Relaxed structures: Hg0.125Cd0.5625Mg0.3125Se0.25Te0.75/Hg0.0625Mg0.9375Te on CdTe(001)

Each layer is strained to the substrate's lattice, and an alloy is one quasirandom cell.

Bulk Hg0.125Cd0.5625Mg0.3125Se0.25Te0.75, strained in its (001) plane (9 Cd, 2 Hg, 5 Mg, 4 Se and 12 Te atoms), relaxed in r2SCAN+rVV10:
32
Lattice="9.232 0 0 0 9.232 0 0 0 12.3803" pbc="T T T"
Cd 4.618 0.13 0.629
Hg 9.215 0.087 0.706
Cd 4.615 4.494 0.681
Cd 9.227 4.479 0.699
Te 6.885 0.02 2.305
Te 2.33 0.055 2.302
Te 2.317 4.556 2.302
Te 6.909 4.595 2.311
Mg 6.923 6.922 3.843
Cd 2.311 6.909 3.873
Cd 2.411 2.319 4.015
Hg 6.897 2.303 3.957
Te 0.01 2.334 5.527
Se 4.643 2.292 5.496
Te 4.661 6.924 5.47
Te 9.186 6.9 5.476
Mg 4.648 0.12 6.898
Cd 4.713 4.512 7.004
Mg 9.216 9.231 7.014
Mg 9.062 4.616 7.106
Te 2.344 0.058 8.479
Te 6.902 0.097 8.54
Te 2.283 4.566 8.48
Se 6.924 4.521 8.563
Cd 6.913 6.852 9.92
Cd 2.328 6.926 10.001
Mg 6.925 2.423 10.143
Cd 2.293 2.317 10.184
Se 4.667 2.333 11.495
Se 9.172 2.32 11.515
Te 4.641 6.908 11.581
Te 9.217 6.898 11.569

A superlattice of the two layers (14 Cd, 6 Hg, 28 Mg, 5 Se and 43 Te atoms), relaxed in r2SCAN:
96
Lattice="9.232 0 0 0 9.232 0 0 0 37.7059" pbc="T T T"
Hg 0.015 0.006 0.715
Cd 4.606 4.62 0.662
Cd 9.23 4.595 0.706
Cd 4.584 9.217 0.668
Te 2.323 4.599 2.319
Te 6.9 4.635 2.309
Te 6.894 9.184 2.304
Te 2.325 0 2.364
Hg 6.903 2.286 3.891
Mg 6.925 6.908 3.911
Cd 2.414 2.327 3.996
Cd 2.314 6.89 3.97
Te 0.001 2.332 5.505
Se 4.654 2.297 5.476
Te 4.674 6.934 5.537
Te 9.176 6.889 5.541
Mg 4.65 0.157 6.919
Mg 9.204 0.014 7.023
Cd 4.724 4.494 7.024
Mg 9.074 4.586 7.126
Te 2.335 0.068 8.483
Te 2.288 4.562 8.498
Te 6.902 0.111 8.556
Se 6.938 4.511 8.58
Cd 6.916 6.852 9.923
Cd 2.321 6.935 10.009
Cd 2.291 2.314 10.204
Mg 6.935 2.426 10.16
Se 4.68 2.342 11.503
Se 9.166 2.33 11.538
Te 4.644 6.912 11.586
Te 9.212 6.908 11.588
Cd 4.648 0.136 13.013
Hg 9.184 0.095 13.114
Cd 4.621 4.499 13.077
Cd 9.219 4.49 13.106
Te 6.877 0.04 14.745
Te 2.338 0.076 14.656
Te 2.321 4.555 14.698
Te 6.904 4.614 14.732
Cd 2.336 6.945 16.219
Mg 6.903 6.937 16.276
Cd 2.41 2.3 16.403
Hg 6.886 2.333 16.403
Te 9.22 6.894 17.82
Te 0.026 2.333 17.941
Te 4.634 6.932 17.879
Se 4.608 2.316 17.952
Mg 4.618 0.119 19.32
Mg 4.614 4.509 19.332
Mg 0.003 4.65 19.478
Hg 0 9.192 19.5
Te 2.394 0.003 21.019
Te 6.84 0.007 21.02
Te 2.345 4.61 20.977
Te 6.888 4.609 20.971
Mg 2.31 2.318 22.57
Mg 6.922 2.322 22.572
Mg 2.337 6.91 22.558
Mg 6.895 6.91 22.555
Te 0.001 2.308 24.135
Te -0.001 6.921 24.1
Te 4.616 2.31 24.15
Te 4.617 6.917 24.163
Mg 4.615 0.001 25.719
Mg 0 4.624 25.7
Mg 4.615 4.609 25.726
Mg 0 9.22 25.696
Te 2.302 4.614 27.286
Te 6.929 4.614 27.284
Te 2.302 9.227 27.285
Te 6.93 9.227 27.283
Mg 2.314 2.303 28.857
Mg 6.917 2.302 28.855
Mg 2.316 6.922 28.859
Mg 6.915 6.922 28.857
Te 4.617 2.306 30.44
Te 9.23 2.346 30.409
Te 4.616 6.915 30.441
Te 9.23 6.877 30.41
Mg 4.618 4.611 32.024
Mg 9.228 4.61 32.038
Mg 4.616 9.226 32.005
Hg 9.229 9.228 32.017
Te 2.307 4.608 33.599
Te 6.922 4.61 33.61
Te 2.346 9.227 33.63
Te 6.884 9.225 33.635
Mg 2.305 2.309 35.184
Mg 6.922 2.306 35.192
Mg 2.295 6.909 35.178
Mg 6.937 6.913 35.192
Te 0 2.306 36.749
Te 4.61 2.301 36.746
Te 4.61 6.92 36.724
Te 0.006 6.909 36.767
